Relaxed point defects in Pd4InSb (Pnma)

Each is one defect in a periodic cell, named by the atoms that it adds and removes. Nearby atoms may have rearranged, and its site needn't be the most stable one. Unless it was free, the lattice is the bulk crystal's, which may come from another functional.

One Sb vacancy (In16Pd64Sb15), relaxed in r2SCAN:
95
Lattice="7.3068 -6.6197 0 14.6137 0 0 14.6137 -13.2394 17.064" pbc="T T T"
Sb 5.49 -4.183 0.94
Sb 12.797 -0.782 0.94
Pd 10.072 -7.361 1.009
Pd 10.072 -4.223 1.009
Sb 12.761 -4.132 0.989
Pd 17.372 -4.114 0.952
Pd 10.066 -0.851 0.952
Sb 5.455 -0.833 0.989
Pd 7.631 -5.792 1.133
Pd 14.874 -5.792 1.106
Pd 7.571 -2.533 1.127
Pd 14.878 -2.432 1.127
Pd 11.849 -5.792 2.828
Pd 19.141 -5.792 2.81
Pd 4.561 -2.546 2.805
Pd 11.868 -2.419 2.805
In 16.553 -9.099 3.2
In 9.24 -5.792 3.239
In 16.526 -5.792 3.196
In 16.553 -2.486 3.2
Pd 14.257 -7.447 3.449
Pd 14.257 -4.137 3.449
Pd 21.594 -7.445 3.477
Pd 6.98 -4.139 3.477
Pd 17.907 -7.435 5.041
Pd 17.907 -4.15 5.041
Pd 10.611 -7.461 5.052
Pd 10.611 -4.123 5.052
In 12.887 -9.105 5.27
In 20.193 -9.099 5.27
In 12.878 -5.792 5.283
In 20.193 -5.792 5.267
Pd 15.503 -9.098 5.675
Pd 22.81 -9.106 5.675
Pd 8.202 -5.792 5.699
Pd 15.495 -5.792 5.671
Pd 11.266 -9.116 7.383
Pd 18.573 -9.088 7.383
Pd 11.26 -5.792 7.405
Pd 18.585 -5.792 7.393
Pd 13.752 -10.765 7.512
Pd 21.051 -10.762 7.523
Sb 23.744 -10.765 7.515
Sb 16.441 -10.746 7.522
Sb 9.134 -7.459 7.522
Pd 13.744 -7.442 7.523
Sb 16.437 -7.439 7.515
Pd 21.059 -7.439 7.512
Sb 12.791 -9.106 9.543
Sb 20.098 -9.098 9.543
Pd 15.502 -12.412 9.572
Sb 20.088 -12.412 9.593
Pd 22.777 -12.412 9.576
Sb 27.418 -12.412 9.571
Pd 15.485 -9.094 9.567
Pd 22.792 -9.11 9.567
Pd 17.965 -14.088 9.69
Pd 25.268 -14.052 9.689
Pd 25.268 -10.772 9.689
Pd 17.965 -10.736 9.69
Pd 21.028 -14.102 11.409
Pd 28.356 -14.088 11.381
Pd 13.742 -10.736 11.381
Pd 21.028 -10.722 11.409
In 16.378 -14.07 11.834
In 23.647 -14.063 11.81
In 16.378 -10.754 11.834
In 23.647 -10.76 11.81
Pd 18.631 -15.74 12.019
Pd 25.938 -15.704 12.019
Pd 18.638 -12.412 12.02
Pd 25.917 -12.412 12.05
Pd 14.898 -12.412 13.502
Pd 22.24 -15.759 13.592
Pd 29.547 -15.684 13.592
Pd 22.231 -12.412 13.598
In 19.979 -17.373 13.863
In 19.926 -14.062 13.867
In 27.285 -14.071 13.863
In 19.926 -10.761 13.867
Pd 24.604 -17.65 14.342
Pd 31.953 -17.273 14.285
Pd 24.647 -14.17 14.285
Pd 17.297 -13.793 14.342
Pd 21.722 -17.583 15.883
Pd 28.992 -17.291 15.901
Pd 21.685 -14.152 15.901
Pd 29.029 -13.861 15.883
Sb 31.019 -19.032 16.007
Pd 33.709 -19.032 16.006
Pd 26.474 -19.032 16.088
Sb 23.75 -15.94 16.061
Pd 19.132 -15.699 16.051
Pd 26.439 -15.744 16.051
Sb 31.056 -15.504 16.061
